Relaxed structures: NiCuF6

In NiCuF6, every F atom was replaced by H, O or Cl. Each began in the structure of NiCuF6, and the atoms and the lattice relaxed within its symmetry.

NiCuF6 (R-3), spin-polarized, relaxed in PBEsol (Quantum ESPRESSO):
{"group": "R-3", "cell": {"a": 4.857, "c": 12.965}, "sites": [["Cu", "3a", 0, 0, 0], ["F", "18f", 0.0125, 0.6331, 0.2476], ["Ni", "3b", 0, 0, 0.5]]}

NiCuH6 (R-3), relaxed in PBEsol (Quantum ESPRESSO):
{"group": "R-3", "cell": {"a": 4.151, "c": 10.272}, "sites": [["Cu", "3a", 0, 0, 0], ["H", "18f", 0.0085, 0.6489, 0.2462], ["Ni", "3b", 0, 0, 0.5]]}

NiCuO6 (R-3), unstable to distortion according to a learned potential, relaxed in PBEsol (Quantum ESPRESSO):
{"group": "R-3", "cell": {"a": 4.524, "c": 11.691}, "sites": [["Cu", "3a", 0, 0, 0], ["Ni", "3b", 0, 0, 0.5], ["O", "18f", 0.0106, 0.6989, 0.2503]]}

NiCuCl6 (R-3), relaxed in PBEsol (Quantum ESPRESSO):
{"group": "R-3", "cell": {"a": 5.84, "c": 15.525}, "sites": [["Cl", "18f", 0.0115, 0.6532, 0.2484], ["Cu", "3a", 0, 0, 0], ["Ni", "3b", 0, 0, 0.5]]}

NiCuO6 (R-3), held on the lattice of NiCuF6, relaxed in r2SCAN (VASP) (doubtful: a control may not isolate what it is meant to, or may not be quite as described):
{"group": "R-3", "cell": {"a": 4.836, "c": 12.994}, "sites": [["Cu", "3a", 0, 0, 0], ["Ni", "3b", 0, 0, 0.5], ["O", "18f", 0.0069, 0.6535, 0.2475]]}

NiCuO6 (R-3), held on the lattice of NiCuF6, relaxed in PBEsol (Quantum ESPRESSO):
{"group": "R-3", "cell": {"a": 4.857, "c": 12.964}, "sites": [["Cu", "3a", 0, 0, 0], ["Ni", "3b", 0, 0, 0.5], ["O", "18f", 0.0074, 0.356, 0.2474]]}
